Relaxed point defects in Ag2BaSiSe4 (I-42m)

Each is one defect in a periodic cell, named by the atoms that it adds and removes. Nearby atoms may have rearranged, and its site needn't be the most stable one. Unless it was free, the lattice is the bulk crystal's, which may come from another functional.

Ag in place of one Ba atom (Ag13Ba5Se24Si6, charge -1), relaxed in r2SCAN+rVV10:
48
Lattice="-7.0729 0 8.2224 -7.0729 0 -8.2224 -3.5364 -10.6093 -4.1112" pbc="T T T"
Se -9.212 -9.172 -9.391
Si -10.55 -10.565 -8.223
Ag -7.125 -2.046 -8.076
Se -9.294 -4.858 -6.958
Se -11.973 -9.34 -6.922
Ag -10.684 -7.088 -6.723
Ag -6.912 -10.415 -5.571
Ag -7.167 -3.591 -5.555
Se -8.318 -1.263 -5.455
Se -8.424 -8.286 -5.392
Se -12.776 -5.655 -5.402
Se -5.69 -5.711 -5.357
Si -14.134 -7.024 -4.173
Ba -10.595 -10.544 -4.127
Si -7.05 -7.034 -4.071
Ba -10.585 -3.432 -4.135
Se -5.681 -8.4 -2.896
Se -12.783 -8.339 -2.887
Se -15.472 -5.734 -2.832
Se -8.379 -5.68 -2.794
Se -5.651 -1.274 -2.83
Ag -14.432 -10.376 -2.698
Ag -7.091 -3.429 -2.57
Ag -14.143 -3.534 -2.55
Ag -3.609 -7.079 -1.6
Ag -10.605 -7.08 -1.529
Ag -10.903 -0.073 -1.496
Se -9.231 -9.284 -1.285
Se -11.892 -4.808 -1.345
Se -4.869 -4.803 -1.327
Se -2.196 -2.15 -1.272
Se -9.248 -2.129 -1.29
Si -10.654 -10.568 -0.035
Ba -7.041 -7.08 -0.017
Ba -14.098 -7.024 0.001
Si -10.56 -3.499 -0.041
Si -3.55 -3.51 -0.01
Se -9.242 -4.832 1.247
Se -11.93 -9.234 1.267
Se -11.885 -2.167 1.278
Se -4.862 -2.178 1.285
Ag -10.573 -7.056 1.523
Ag -3.455 0 1.513
Ag -7.102 -3.445 2.606
Se -8.472 -1.23 2.747
Se -8.42 -8.327 2.8
Ba -10.578 -3.505 4.093
Se -5.767 -1.332 5.291

Ba in place of one Se atom (Ag12Ba7Se23Si6, charge +2), loosely relaxed in r2SCAN+rVV10:
48
Lattice="-7.0729 0 8.2224 -7.0729 0 -8.2224 -3.5364 -10.6093 -4.1112" pbc="T T T"
Ba -10.337 -7.393 -8.583
Si -10.514 -10.599 -8.482
Ba -7.153 -0.127 -8.134
Se -11.99 -9.424 -6.914
Se -9.217 -4.921 -6.95
Ag -7.153 -10.563 -6.44
Ag -7.05 -3.563 -6.385
Se -8.369 -8.297 -5.448
Se -8.433 -1.48 -5.353
Se -12.887 -5.77 -5.345
Se -5.614 -5.718 -5.276
Ag -10.903 -7.504 -5.132
Si -14.19 -7.12 -4.061
Si -7.043 -7.031 -4.052
Ba -10.596 -3.578 -4.103
Ag -3.623 -6.955 -3.666
Se -5.718 -1.34 -2.956
Se -12.783 -8.459 -2.834
Se -5.7 -8.391 -2.752
Se -8.353 -5.716 -2.761
Se -15.519 -5.894 -2.66
Ag -10.538 -7.102 -2.247
Ag -10.689 -0.003 -2.156
Ag -14.185 -3.567 -1.748
Ag -7.037 -3.472 -1.709
Se -9.255 -9.331 -1.285
Se -11.902 -4.832 -1.321
Se -4.853 -4.848 -1.297
Se -2.212 -2.175 -1.275
Se -9.248 -2.181 -1.227
Ba -6.887 -0.156 -0.054
Si -10.598 -3.517 0
Si -3.48 -3.546 0.006
Ba -7.236 -7.14 0.087
Ba -13.69 -7.007 0.086
Se -11.889 -9.414 1.293
Se -9.343 -4.901 1.309
Se -4.808 -2.286 1.332
Se -11.93 -2.182 1.294
Ag -7.055 -3.617 1.593
Ag -10.296 -0.187 1.57
Ag -10.582 -7.19 1.757
Ag -3.503 -0.072 2.348
Se -8.277 -1.459 2.784
Se -8.501 -8.48 2.981
Ba -10.552 -3.397 4.137
Si -7.008 -0.118 4.084
Se -5.717 -1.414 5.41

Ba in place of one Se atom (Ag12Ba7Se23Si6, charge -2), loosely relaxed in r2SCAN+rVV10:
48
Lattice="-7.0729 0 8.2224 -7.0729 0 -8.2224 -3.5364 -10.6093 -4.1112" pbc="T T T"
Ag -10.202 -6.472 -9.272
Ba -6.949 -6.974 -8.024
Ag -8.128 -10.149 -7.489
Ag -10.034 -7.99 -7.182
Se -9.288 -4.745 -6.978
Se -12.142 -9.571 -6.905
Ag -7.096 -3.466 -6.415
Ag -14.435 -10.529 -6.033
Se -12.5 -5.832 -5.556
Se -5.713 -5.672 -5.28
Se -8.717 -1.517 -5.334
Se -8.206 -8.548 -5.244
Si -13.979 -6.916 -4.264
Si -7.193 -0.112 -4.29
Ba -10.581 -10.582 -4.161
Ba -3.636 -3.325 -4.165
Ba -10.629 -3.654 -4.051
Si -6.923 -7.139 -4.038
Se -12.735 -8.284 -2.903
Se -5.442 -8.378 -2.797
Se -6.121 -1.628 -2.826
Se -8.407 -5.947 -2.748
Ba -16.017 -8.983 -2.378
Ag -7.006 -10.445 -2.105
Ag -7.486 -3.682 -1.991
Ag -14.304 -3.562 -1.854
Ag -10.645 -7.074 -1.594
Se -2.419 -2.155 -1.5
Se -4.986 -4.671 -1.348
Se -9.198 -9.279 -1.197
Se -11.953 -4.794 -1.174
Ag -13.412 -10.253 -1.116
Se -9.404 -2.072 -1.139
Ba -0.457 -0.417 -0.068
Ba -6.772 -7.147 -0.022
Si -3.582 -3.441 -0.04
Si -10.683 -3.398 0.108
Se -9.312 -4.775 1.319
Se -4.866 -2.129 1.282
Se -11.76 -9.331 1.373
Se -12.04 -2.03 1.356
Ag -10.672 -6.996 1.72
Ag -6.887 -3.806 1.744
Se -8.379 -8.19 2.744
Se -8.101 -1.496 2.788
Si -6.95 -0.077 4.157
Se -8.332 -5.669 5.239
Se -5.729 -1.472 5.464

Ba in place of one Se atom (Ag12Ba7Se23Si6, charge +1, atomic moments summing to 0.5 μB), relaxed in r2SCAN+rVV10:
48
Lattice="-7.0729 0 8.2224 -7.0729 0 -8.2224 -3.5364 -10.6093 -4.1112" pbc="T T T"
Ag -8.262 -10.05 -9.508
Ba -10.189 -7.452 -8.566
Ba -7.079 -0.106 -8.193
Se -11.913 -9.477 -6.987
Se -9.139 -4.903 -6.969
Ag -7.202 -10.483 -6.871
Ag -6.92 -3.557 -6.733
Se -8.355 -8.318 -5.481
Se -12.866 -5.779 -5.395
Se -8.389 -1.529 -5.438
Se -5.578 -5.764 -5.287
Ag -10.85 -7.441 -5.157
Si -6.936 -0.163 -4.323
Si -14.099 -7.19 -4.086
Si -7.013 -7.084 -4.075
Ba -10.568 -3.623 -4.136
Ag -3.704 -6.8 -3.53
Se -12.749 -8.538 -2.838
Se -5.681 -8.442 -2.758
Se -8.338 -5.765 -2.789
Se -5.735 -1.477 -2.844
Se -15.481 -5.933 -2.745
Ag -10.666 -0.071 -2.569
Ag -10.559 -7.139 -2.34
Ag -14.179 -3.619 -1.567
Ag -7.051 -3.616 -1.522
Se -9.223 -9.341 -1.258
Se -4.77 -4.881 -1.311
Se -11.853 -4.809 -1.334
Se -9.215 -2.197 -1.296
Se -2.19 -2.167 -1.313
Ba -13.582 -7.068 0.036
Si -10.563 -3.47 -0.006
Si -3.432 -3.539 -0.009
Ba -6.938 -0.117 -0.025
Ba -7.182 -7.12 0.059
Se -11.845 -9.436 1.33
Se -9.304 -4.896 1.27
Se -4.794 -2.293 1.308
Se -11.844 -2.108 1.298
Ag -7.118 -3.451 1.628
Ag -10.465 -7.232 1.925
Ag -3.498 -0.13 2.599
Se -8.419 -1.282 2.694
Se -8.347 -8.561 2.886
Si -7.038 -0.146 4.045
Ba -10.478 -3.384 4.081
Se -5.744 -1.486 5.343

Ba in place of one Ag atom (Ag11Ba7Se24Si6, charge +1), relaxed in r2SCAN+rVV10:
48
Lattice="-7.0729 0 8.2224 -7.0729 0 -8.2224 -3.5364 -10.6093 -4.1112" pbc="T T T"
Se -8.973 -9.596 -9.549
Ba -10.583 -7.057 -9.193
Ba -7.084 -0.045 -8.227
Se -11.833 -9.215 -7.073
Se -9.379 -4.923 -7.044
Ag -14.104 -10.419 -6.415
Ag -7.19 -3.625 -6.243
Se -8.325 -8.398 -5.486
Ag -10.562 -7.1 -5.458
Se -12.816 -5.822 -5.458
Se -8.387 -1.364 -5.402
Se -5.701 -5.705 -5.334
Si -6.984 -0.081 -4.162
Si -14.179 -7.087 -4.128
Si -7.038 -7.083 -4.134
Ba -10.642 -3.489 -4.148
Ba -3.546 -3.484 -4.119
Se -12.851 -8.478 -2.902
Se -8.433 -5.752 -2.913
Se -5.751 -8.401 -2.812
Se -15.411 -5.703 -2.814
Se -5.774 -1.381 -2.787
Ag -10.66 -7.1 -2.456
Ag -14.075 -3.491 -2.132
Ag -7.418 -3.434 -2.14
Ag -3.537 -0.079 -2.146
Ag -7.062 -10.539 -1.928
Se -11.87 -4.883 -1.379
Se -9.347 -9.248 -1.31
Se -5.168 -4.535 -1.281
Se -2.181 -2.222 -1.276
Se -9.404 -2.051 -1.241
Ba -13.87 -7.062 -0.007
Ba -7.347 -7.047 -0.007
Si -10.653 -3.524 -0.038
Si -3.611 -3.439 -0.01
Ba -7.053 -0.026 -0.024
Se -12.042 -2.299 1.245
Se -11.926 -9.32 1.302
Se -9.3 -4.807 1.273
Se -4.824 -2.102 1.347
Ag -6.981 -3.6 1.896
Ag -10.394 -0.282 1.925
Ag -10.637 -7.055 2.042
Se -8.477 -8.4 2.856
Se -8.297 -1.448 2.854
Si -7.066 -0.008 4.099
Se -5.685 -1.28 5.377

Si in place of one Se atom (Ag12Ba6Se23Si7, charge -2), relaxed in r2SCAN+rVV10:
48
Lattice="-7.0729 0 8.2224 -7.0729 0 -8.2224 -3.5364 -10.6093 -4.1112" pbc="T T T"
Ba -10.599 -10.57 -12.187
Ag -10.307 -7.202 -10.02
Si -9.227 -9.267 -9.225
Ag -7.545 -10.064 -7.399
Ag -10.046 -7.604 -7.283
Se -9.325 -4.922 -6.87
Se -12.075 -9.406 -6.834
Ag -7.124 -3.54 -6.245
Se -12.732 -5.767 -5.46
Se -8.336 -8.412 -5.303
Se -5.716 -5.696 -5.252
Se -8.519 -1.405 -5.337
Si -14.108 -6.999 -4.158
Ba -10.578 -10.559 -4.108
Ba -10.631 -3.556 -4.104
Si -7.144 -0.07 -4.063
Si -7.053 -7.083 -4.032
Ba -3.536 -3.448 -4.045
Se -12.777 -8.35 -2.889
Se -15.419 -5.648 -2.893
Se -8.409 -5.751 -2.761
Se -5.698 -8.362 -2.73
Se -5.859 -1.463 -2.718
Ag -7.104 -10.591 -2.137
Ag -10.623 -7.067 -2.037
Ag -7.052 -3.658 -2.022
Ag -14.316 -10.415 -1.934
Ag -14.195 -3.492 -1.95
Ag -10.74 -0.036 -1.922
Se -4.751 -4.952 -1.295
Se -11.909 -4.798 -1.303
Se -9.278 -9.258 -1.188
Se -9.273 -2.198 -1.174
Se -2.218 -2.146 -1.222
Si -10.652 -10.608 0.024
Ba -14.006 -6.916 -0.01
Si -3.491 -3.56 0.005
Ba -7.018 -7.077 0.054
Si -10.611 -3.524 0.063
Se -9.311 -4.899 1.324
Se -4.874 -2.23 1.257
Se -11.988 -9.373 1.391
Se -11.938 -2.209 1.356
Ag -10.707 -7.12 2.032
Ag -7.075 -3.57 2.179
Se -8.41 -1.285 2.764
Se -8.439 -8.345 2.862
Se -5.77 -1.351 5.374

Si in place of one Se atom (Ag12Ba6Se23Si7, charge -1, atomic moments summing to 0.5 μB), relaxed in r2SCAN+rVV10:
48
Lattice="-7.0729 0 8.2224 -7.0729 0 -8.2224 -3.5364 -10.6093 -4.1112" pbc="T T T"
Ag -10.378 -7.234 -9.955
Si -9.22 -9.248 -9.068
Ba -7.096 -0.006 -8.157
Ag -7.474 -10.14 -7.279
Ag -10.088 -7.508 -7.202
Se -9.297 -4.884 -6.9
Se -12.056 -9.388 -6.833
Ag -7.076 -3.529 -6.284
Se -12.753 -5.774 -5.442
Se -8.507 -1.396 -5.39
Se -8.342 -8.429 -5.326
Se -5.703 -5.699 -5.298
Ba -10.586 -10.57 -4.091
Si -7.028 -7.076 -4.073
Si -14.127 -7.019 -4.146
Ba -10.628 -3.57 -4.117
Ba -3.527 -3.477 -4.058
Si -7.195 -0.118 -4.046
Se -12.795 -8.367 -2.878
Se -15.457 -5.706 -2.858
Se -5.666 -8.373 -2.773
Se -8.398 -5.775 -2.792
Se -5.848 -1.453 -2.721
Ag -7.118 -10.578 -2.143
Ag -10.643 -7.049 -2.039
Ag -7.068 -3.656 -2.001
Ag -10.733 -0.05 -1.973
Ag -14.233 -3.512 -1.941
Ag -14.306 -10.416 -1.81
Se -4.772 -4.946 -1.301
Se -11.914 -4.769 -1.298
Se -2.248 -2.128 -1.264
Se -9.275 -9.247 -1.209
Se -9.249 -2.192 -1.205
Si -10.636 -10.603 0.01
Ba -7.04 -7.08 0.048
Ba -13.981 -6.91 -0.022
Si -10.596 -3.492 0.048
Si -3.501 -3.543 -0.015
Se -9.306 -4.872 1.311
Se -4.872 -2.228 1.258
Se -11.921 -2.149 1.341
Se -11.958 -9.345 1.372
Ag -10.656 -7.105 2.022
Ag -7.07 -3.562 2.18
Se -8.42 -1.282 2.777
Se -8.44 -8.388 2.88
Se -5.774 -1.37 5.353
